Relaxed structures: amorphous Ge5Se63S32

A learned potential made each cell by melting and quenching, and DFT then relaxed it at 0 K.

A cell of the glass, with its volume free (5 Ge, 32 S and 63 Se atoms), relaxed in r2SCAN+rVV10:
100
Lattice="14.3569 0 0 0 14.3569 0 0 0 14.3569" pbc="T T T"
S 4.47 1.844 0.115
S 11.038 3.718 0.407
Se 7.659 5.25 0.585
Se 6.499 13.203 0.974
Se 10.627 1.61 1.235
Se 12.898 7.149 1.197
Se 0.581 10.044 1.442
Se 3.269 7.564 1.702
Se 0.823 3.695 1.841
Se 2.482 11.337 1.831
Se 8.045 11.595 1.773
Se 10.112 12.633 1.891
Se 12.552 0.777 1.965
Se 10.82 6.65 2.015
S 5.144 6.693 2.378
Se 9.902 8.747 2.657
Se 5.045 13.389 2.79
Se 13.263 10.992 2.867
Se 2.468 2.412 3.033
S 1.585 0.41 3.098
Se 13.309 3.599 3.127
S 4.532 4.822 3.09
S 14.211 6.93 3.109
Se 3.569 10.135 3.541
Se 8.882 3.72 3.844
Se 5.566 1.013 3.928
S 13.274 5.657 4.271
Se 8.863 0.171 4.45
S 10.878 9.317 4.535
S 13.989 11.092 4.892
Se 10.048 2.056 5.12
Se 5.416 4.627 5.078
Se 9.221 5.609 5.139
Se 1.108 14.318 5.223
Se 3.067 11.587 5.4
S 6.921 0.224 5.485
Se 13.21 0.243 5.648
S 1.981 6.294 5.696
Se 5.349 8.082 5.943
Se 7.899 10.33 5.956
Se 9.578 8.743 6.235
Se 13.574 9.236 6.164
Se 13.038 2.506 6.461
Se 1.044 2.872 6.462
Ge 4.074 6.14 6.457
S 4.857 11.289 6.635
S 10.559 12.592 6.738
S 7.936 5.404 6.948
Se 1.006 5.085 7.292
S 1.119 9.184 7.275
Se 8.531 12.091 7.403
S 4.672 9.491 7.565
S 11.408 4.973 7.695
S 5.839 2.78 7.838
Se 3.488 0.186 8.027
Se 3.647 2.548 8.126
Se 11.856 11.587 8.212
S 1.342 10.916 8.327
Ge 9.337 4.539 8.482
S 4.314 5.712 8.703
Se 9.148 2.213 9.021
Se 0.094 0.347 9.091
S 12.222 0.558 9.356
Ge 6.864 2.06 9.712
Ge 12.378 5.288 9.688
Se 2.785 6.964 9.704
Se 13.148 7.528 9.826
Se 7.4 9.687 9.774
Se 14.269 3.837 9.942
Se 11.521 12.989 10.086
Se 6.559 14.085 10.081
Se 4.183 14.18 10.237
Se 0.285 10.881 10.285
Se 9.214 5.879 10.446
Se 4.693 11.106 10.888
Ge 1.339 5.481 10.963
S 0.699 14.121 11.075
Se 5.736 8.921 11.186
Se 10.705 9.589 11.155
Se 8.844 10.898 11.242
S 10.937 4.8 11.318
Se 6.191 3.384 11.575
S 1.639 9.859 11.717
Se 14.171 7.077 11.89
Se 0.397 1.572 12.422
S 3.079 11.162 12.366
Se 2.414 4.264 12.702
S 8.955 14.117 12.668
S 10.652 0.615 12.951
S 10.561 8.282 13.124
S 4.082 5.712 13.151
Se 6.325 1.813 13.373
Se 7.308 7.007 13.434
S 12.179 13.535 13.503
Se 9.123 3.83 13.721
S 3.449 7.501 13.774
Se 3.429 14.309 13.761
S 8.786 8.627 13.942
Se 1.201 0.337 14.248
Se 11.085 11.813 14.178

A cell of the glass, with its volume free (5 Ge, 32 S and 63 Se atoms), relaxed in r2SCAN+rVV10:
100
Lattice="14.4473 0 0 0 14.4473 0 0 0 14.4473" pbc="T T T"
Se 5.599 11.82 0.054
S 0.133 13.301 0.141
S 10.898 5.812 0.151
Se 10.653 12.993 0.251
Se 1.739 5.533 1.012
S 13.624 11.695 0.976
Se 6.569 13.713 1.015
Se 5.51 3.25 1.469
S 2.39 1.155 1.646
Se 0.889 10.627 1.886
Se 8.611 8.213 2.051
Ge 0.81 14.091 2.138
Se 13.473 2.495 2.204
Se 3.563 8.335 2.221
Ge 10.372 5.269 2.285
S 8.262 6.049 2.351
S 10.45 13.273 2.444
S 6.844 1.977 2.691
Se 10.201 2.955 2.828
Se 4.985 10.162 2.993
S 9.022 11.926 2.966
Se 4.069 4.122 3.185
Se 7.114 13.046 3.199
Se 13.362 0.41 3.315
S 1.506 12.245 3.307
Ge 2.304 2.542 3.431
S 11.9 6.28 3.584
S 0.294 3.567 3.665
S 8.181 3 3.814
S 8.1 9.092 3.978
Se 11.785 9.646 4.175
Se 1.247 6.762 4.51
Se 4.298 14.256 4.561
Se 12.268 11.932 4.79
Se 4.209 10.394 5.149
Se 2.456 1.052 5.318
Se 9.891 8.918 5.327
S 6.27 5.719 5.38
Se 2.361 4.981 5.489
Se 11.058 5.838 5.598
S 11.958 2.352 5.902
S 5.927 0.249 5.983
Se 14.242 11.957 5.98
S 9.589 0.133 6.231
Se 4.613 6.963 6.176
Se 1.424 8.333 6.262
Se 9.551 12.531 6.479
Se 12.585 4.407 6.597
Se 5.594 9.142 6.586
Se 6.076 12.898 7.241
Se 8.38 3.183 7.394
Ge 6.958 5.106 7.428
Se 12.31 1.041 7.606
Se 14.434 7.244 7.741
Se 0.212 1.347 7.845
Se 8.274 7.054 7.892
S 2.837 10.955 8.301
Se 1.428 5.459 8.423
S 11.374 8.805 8.375
Se 13.85 11.895 8.374
Se 1.566 12.761 8.489
Se 10.439 12.168 8.703
Se 5.051 5.024 8.9
Se 9.598 10.052 9.147
Se 9.718 3.775 9.227
Se 4.956 13.465 9.195
S 11.475 7.227 9.624
S 5.484 3.244 10.127
Ge 0.273 1.77 10.208
Se 8.157 7.294 10.195
Se 6.241 8.76 10.237
S 6.639 0.041 10.258
Se 3.45 10.307 10.317
S 2.495 1.648 10.583
Se 1.075 5.252 10.746
Se 13.679 3.791 10.94
Se 1.774 8.796 10.919
Se 8.781 2.621 11.026
S 13.441 0.166 11.176
Se 12.891 7.711 11.263
S 11.773 1.351 11.394
Se 12.095 11.22 11.566
Se 6.874 3.816 11.734
Se 8.082 11.614 11.703
S 14.395 11.594 11.887
S 6.696 9.877 12.046
S 6.829 13.457 11.968
S 3.024 13.233 12.248
Se 4.041 5.779 12.507
S 0.81 9.969 12.594
Se 2.701 1.035 12.665
Se 11.754 9.237 12.674
S 11.498 1.735 13.396
S 5.309 6.961 13.83
Se 9.725 0.507 13.85
Se 2.916 4.225 13.89
Se 12.814 4.885 14.117
Se 3.303 12.331 14.209
Se 0.02 6.613 14.313
Se 3.963 8.649 14.392

A cell of the glass, with its volume free (5 Ge, 32 S and 63 Se atoms), relaxed in r2SCAN+rVV10:
100
Lattice="14.4228 0 0 0 14.4228 0 0 0 14.4228" pbc="T T T"
S 1.403 7.17 0.011
Se 12.621 1.746 0.247
Se 13.626 7.507 0.171
Se 10.499 4.632 0.274
S 1.551 14.366 0.45
S 10.87 0.464 0.636
S 8.649 3.599 0.728
Se 10.163 6.882 1.054
S 11.543 13.125 1.423
S 0.911 12.822 1.666
S 7.918 13.472 1.722
Se 4.601 6.76 2.144
Se 12.871 2.96 2.269
Se 3.454 3.413 2.285
Se 3.543 10.07 2.324
Se 7.407 1.139 2.623
S 8.915 2.709 2.648
Se 13.369 9.802 2.624
Ge 2.759 12.229 2.848
Se 4.438 13.876 2.78
S 1.862 4.757 2.868
Se 6.231 5.322 3.018
Se 7.329 11.918 3.134
Se 9.066 10.295 3.222
S 0.131 1.934 3.305
Se 9.833 6.445 3.343
Se 2.926 6.552 3.737
Se 7.656 7.123 3.712
S 13.504 8.059 3.951
Se 13.878 0.073 4.185
S 4.372 2.605 4.151
Se 12.67 11.391 4.296
Se 4.663 9.569 4.369
Se 3.383 0.712 4.538
Se 12.961 4.977 4.848
Se 9.605 0.085 5.025
S 2.035 12.239 4.968
Se 10.067 9.996 5.314
Se 0.693 8.616 5.354
Se 11.176 3.897 5.928
Ge 3.827 11.251 5.866
S 5.551 12.669 6.076
S 12.989 0.683 6.189
Se 7.627 4.233 6.212
Se 0.365 4.335 6.195
Ge 13.711 10.349 6.199
Se 11.357 13.668 6.379
Se 8.502 8.601 6.5
Se 7.966 0.692 6.594
S 8.603 2.64 7.41
Se 5.789 4.823 7.527
S 0.394 11.735 7.592
Se 10.833 5.39 7.716
Se 12.108 9.592 7.802
Se 0.022 5.713 8.072
Se 3.236 10.56 8.06
Ge 6.229 12.1 8.12
Se 4.554 0.871 8.227
Se 8.605 11.951 8.237
S 2.375 0.424 8.46
Se 5.483 9.892 8.534
S 6.343 6.683 8.58
Se 8.647 9.65 8.646
Se 1.567 2.479 8.695
Se 12.582 4.713 9.13
Ge 13.832 10.476 9.179
Se 12.888 0.59 9.535
Se 5.589 13.826 9.684
Se 11.74 13.014 10.028
Se 0.662 8.66 10.079
Se 9.05 0.951 10.252
S 9.373 6.851 10.388
Se 2.756 3.334 10.513
Se 7.1 6.357 10.608
S 13.255 11.708 10.945
Se 13.059 7.964 11.1
Se 10.291 2.674 11.17
Se 12.494 1.779 11.497
Se 3.848 9.407 11.82
Se 9.556 10.172 11.79
S 9.945 7.854 11.995
Se 8.81 13.792 11.991
Se 2.689 12.7 12.102
Se 4.565 1.279 12.227
S 5.815 3.052 12.199
S 0.251 4.843 12.334
S 5.962 9.989 12.322
Se 1.533 3.04 12.493
S 1.53 6.413 12.513
S 0.99 13.734 13.013
Se 4.751 6.177 13.078
S 13.172 9.012 13.058
Se 2.536 10.602 13.295
S 7.686 0.592 13.457
S 5.807 14.395 13.679
S 5.169 4.168 13.834
Se 6.876 7.06 13.886
Se 9.662 10.715 14.016
S 6.302 9.165 14.151
Se 11.901 11.672 14.261

A cell of the glass, with its volume free (5 Ge, 32 S and 63 Se atoms), relaxed in r2SCAN+rVV10:
100
Lattice="14.3591 0 0 0 14.3591 0 0 0 14.3591" pbc="T T T"
Se 1.679 3.287 0.142
S 11.65 0.15 0.221
S 14.118 2.17 0.237
Se 1.235 12.629 0.303
S 6.811 9.468 0.397
Se 2.77 0.012 0.547
Ge 5.868 7.453 0.581
Se 10.364 3.66 0.741
S 8.105 14.033 0.655
Se 4.988 2.663 0.871
Ge 11.357 8.898 1.148
Se 5.085 12.079 1.652
Se 12.102 12.957 1.753
S 9.84 7.341 1.89
S 8.999 12.75 1.929
S 13.402 2.32 2.124
Se 12.128 4.149 2.246
Se 0.014 13.22 2.249
S 3.792 13.738 2.385
Se 4.804 7.148 2.674
S 1.527 8.869 2.744
S 5.559 3.436 2.833
Se 1.001 5.318 2.983
S 8.737 8.633 2.976
Se 12.23 10.026 3.072
Se 10.066 1.407 3.517
S 3.111 9.672 3.676
Se 8.934 13.707 3.931
Se 6.129 1.683 4.096
Se 0.647 7.357 4.129
Se 2.46 4.004 4.205
S 8.119 4.766 4.453
Se 11.826 8.163 4.469
Se 6.177 7.661 4.574
Ge 8.28 2.492 4.725
S 2.084 11.126 4.861
Se 9.628 8.573 5.098
S 6.415 11.707 5.067
S 1.283 0.176 5.199
Se 13.418 0.094 5.326
S 4.773 12.855 5.493
Se 11.075 4.778 5.572
S 13.21 12.198 5.706
S 0.917 3.397 5.798
Se 4.576 7.06 6.14
S 3.402 11.51 6.321
Se 5.013 4.722 6.402
Se 8.693 5.523 6.464
Se 11.283 11.846 6.581
Se 10.925 1.254 6.747
Se 7.701 11.885 6.823
Se 8.548 1.7 6.934
S 2.09 0.319 6.996
Se 12.634 5.607 6.959
Se 1.988 2.661 7.47
Se 13.76 8.979 7.541
Se 6.786 4.614 7.832
Se 6.874 10.12 8.258
Se 2.238 6.513 8.548
S 0.52 10.59 8.507
Se 4.94 1.024 8.592
Se 13.143 3.985 8.652
S 11.67 12.103 8.805
S 3.17 8.488 8.866
Se 11.792 8.571 8.855
Se 11.361 1.131 9.029
Se 5.432 13.062 9.019
S 10.363 13.511 9.399
Se 9.487 5.266 9.542
Se 8.574 10.612 9.785
Se 8.978 7.523 9.939
Se 1.746 9.636 10.097
Se 2.98 5.054 10.226
Ge 11.8 5.245 10.161
S 5.589 2.11 10.295
S 12.576 7.322 10.508
Se 2.138 13.102 10.745
Se 2.012 1.238 10.768
Se 6.171 8.132 11.128
Se 4.366 12.745 11.093
Se 0.888 4.784 11.377
Se 7.585 11.584 11.706
Se 3.814 1.965 11.886
S 13.341 10.56 11.913
Se 13.252 12.728 11.919
S 12.179 4.128 12.081
Se 4.238 8.996 12.28
Se 9.913 8.804 12.5
Ge 7.585 9.352 12.627
Se 11.148 13.505 12.699
S 6.664 4.652 12.792
Se 10.771 5.235 13.446
S 1.135 5.191 13.513
Se 3.853 7.179 13.691
Se 6.861 2.71 13.794
Se 14.299 9.794 13.845
Se 7.658 6.057 14.158
S 10.368 10.339 14.156
Se 13.113 7.819 14.272
Se 6.216 13.05 14.252

A cell of the glass, with its volume free (5 Ge, 32 S and 63 Se atoms), relaxed in r2SCAN+rVV10:
100
Lattice="14.3757 0 0 0 14.3757 0 0 0 14.3757" pbc="T T T"
S 2.291 3.921 0.019
S 0.271 7.566 0.001
S 9.537 8.37 0.115
Se 11.777 11.125 0.14
Se 4.328 4.518 0.479
Se 12.349 1.979 0.648
S 4.257 0.779 0.736
Se 1.894 8.97 0.741
Se 7.62 1.225 0.806
Se 11.903 5.693 0.799
Se 9.694 6.485 1.194
Se 0.923 12.569 1.263
Se 4.081 11.628 1.423
Se 10.173 10.034 1.485
Se 6.222 10.608 1.466
S 0.442 10.455 1.616
Se 7.375 3.358 1.707
Se 0.945 4.647 1.669
S 4.62 13.704 2.087
S 10.885 1.349 2.175
S 0.49 2.84 2.777
Se 12.382 7.96 3.127
Se 7.557 7.9 3.389
Se 6.02 2.857 3.617
Se 12.153 12.422 3.638
Se 3.286 6.162 3.656
Se 8.747 14.008 3.786
Se 13.19 5.794 3.999
Se 1.6 7.845 4.029
S 1.858 0.23 4.18
Se 11.7 1.936 4.171
Se 2.186 2.39 4.229
S 5.874 8.504 4.626
Se 11.743 9.134 5.005
Se 10.559 3.763 5.052
Se 9.131 7.085 5.072
Se 13.266 10.948 5.102
Se 2.92 11.178 5.123
S 7.008 3.954 5.225
Se 4.376 12.951 5.198
Ge 10.498 13.152 5.184
Se 4.799 6.698 5.33
Se 7.271 14.12 5.606
S 6.408 12.118 5.748
Se 0.296 14.113 5.72
Se 8.663 2.842 6.183
Se 13.497 6.104 6.212
Se 1.048 7.697 6.219
S 9.502 11.472 6.277
S 8.639 8.366 6.736
Se 11.353 0.205 6.95
Se 3.715 1.689 7.179
S 3.9 3.923 7.19
Se 2.028 11.187 7.346
Se 1.51 13.485 7.598
Se 7.022 7.337 7.857
S 5.545 0.933 8.093
S 10.363 5.54 8.22
Se 2.247 4.713 8.382
Ge 9.457 12.26 8.383
Se 13.664 9.743 8.508
Se 11.7 12.993 8.684
Se 11.424 9.119 8.9
S 8.378 14.132 8.975
Ge 8.395 5.921 9.212
S 6.29 11.288 9.251
Se 7.218 3.847 9.453
S 13.68 6.058 9.487
Se 8.316 10.458 9.537
Ge 11.607 6.824 9.585
Se 4.411 7.05 9.63
S 5.133 0.405 10.108
Se 14.318 11.261 10.192
Ge 6.784 13.251 10.247
Se 10.549 2.367 10.31
Se 3.217 5.137 10.477
Se 0.283 7.728 10.647
Se 1.505 2.246 10.837
S 3.358 10.457 10.824
Se 12.463 1.292 10.99
S 8.84 7.129 11.081
Se 4.529 8.671 11.309
S 6.636 3.972 11.566
S 10.716 6.497 11.618
Se 1.345 10.235 11.799
Se 13.929 2.976 11.92
S 9.133 1.912 12.02
Se 9.62 11.933 11.991
Se 1.903 13.407 12.328
S 2.506 1.14 12.463
Se 7.455 12.746 12.489
S 8.42 3.738 12.577
Se 1.043 6.541 12.608
Se 4.224 6.63 13.663
S 10.763 12.873 13.688
S 0.138 13.255 13.683
S 5.874 1.041 13.84
Se 11.402 3.779 13.879
S 6.336 9.632 13.858
Se 6.444 7.458 14.113

A cell of the glass, with its volume free (5 Ge, 32 S and 63 Se atoms), relaxed in r2SCAN+rVV10:
100
Lattice="14.3372 0 0 0 14.3372 0 0 0 14.3372" pbc="T T T"
Se 12.721 9.861 0.049
Se 11.459 6.481 0.066
S 1.624 7.616 0.272
Se 10.018 12.101 0.319
S 8.641 13.804 0.272
Se 9.965 1.234 0.493
Se 13.469 12.029 0.613
Se 5.886 3.501 0.821
S 13.246 5.376 0.835
S 0.547 1.517 0.948
S 1.258 11.731 1.087
S 4.685 10.794 1.262
Se 3.305 6.743 1.4
Se 3.923 2.753 1.839
Se 8.707 5.992 1.882
Se 12.487 8.855 2.156
Se 13.749 0.6 2.725
Se 10.381 11.763 2.691
Se 10.275 9.46 2.799
Se 4.721 12.26 2.868
S 11.45 3.75 2.966
Se 6.636 6.108 2.983
Se 7.106 12.19 3.243
Se 1.218 11.734 3.281
S 7.64 14.28 3.312
S 0.675 4.137 3.564
Se 2.623 6.986 3.638
Se 6.96 8.378 3.741
Se 1.299 14.07 3.748
Ge 9.741 4.955 3.758
Se 4.555 1.911 3.947
Se 3.532 9.093 4.149
Ge 12.994 4.555 4.392
S 8.148 3.7 4.679
S 12.552 6.709 4.726
S 3.547 3.386 5.246
S 5.406 8.558 5.231
S 12.375 11.585 5.184
S 11.856 13.545 5.229
Se 1.432 2.849 5.278
Se 9.41 1.969 5.448
Se 7.672 0.465 5.532
Se 10.497 6.418 5.508
S 12.459 3.106 6.068
Se 3.843 11.68 6.418
S 1.545 7.974 6.606
Se 8.731 11.293 6.745
Se 13.377 0.063 6.784
Se 6.009 5.136 6.889
S 12.787 11.211 7.173
S 0.06 12.51 7.174
Se 5.234 13.329 7.294
S 0.367 6.638 7.555
Se 7.967 7.769 7.605
Se 9.632 9.522 7.937
S 2.387 0.922 7.961
Se 7.002 3.339 7.987
S 12.602 3.83 7.963
Se 3.934 5.434 8.014
Se 3.149 8.67 8.042
S 2.735 10.82 8.159
S 13.052 7.61 8.329
Ge 7.267 12.45 8.278
Se 10.296 0.408 8.555
S 3.983 1.963 8.649
Se 9.071 4.42 8.61
Se 0.282 3.634 8.784
Se 8.083 0.18 9.284
Se 0.652 1.351 9.311
Se 8.345 6.418 9.513
Se 11.514 13.091 9.701
Se 6.513 11.243 10.185
Ge 4.432 5.835 10.305
Se 4.815 0.785 10.363
Se 13.225 7.34 10.515
S 0.73 12.301 10.648
Se 5.212 8.051 10.651
Se 0.549 8.806 11.191
S 1.97 3.828 11.345
S 5.867 4.431 11.287
S 2.416 5.837 11.291
Se 13.573 10.81 11.296
Se 8.407 11.551 11.528
Se 9.531 9.513 11.681
Ge 4.866 2.543 11.985
Se 11.599 13.512 11.981
Se 13.53 0.639 12.093
Se 3.458 11.258 12.256
Se 10.779 5.333 12.439
Se 1.811 13.04 12.386
S 9.999 2.042 12.744
S 9.148 3.893 12.844
S 2.893 2.98 12.972
Se 5.25 7.896 12.998
Se 7.36 6.956 13.333
Se 6.337 1.738 13.661
Se 5.144 11.881 13.677
Se 13.418 2.208 13.848
Se 0.554 5.856 13.808
Se 8.809 8.745 13.79
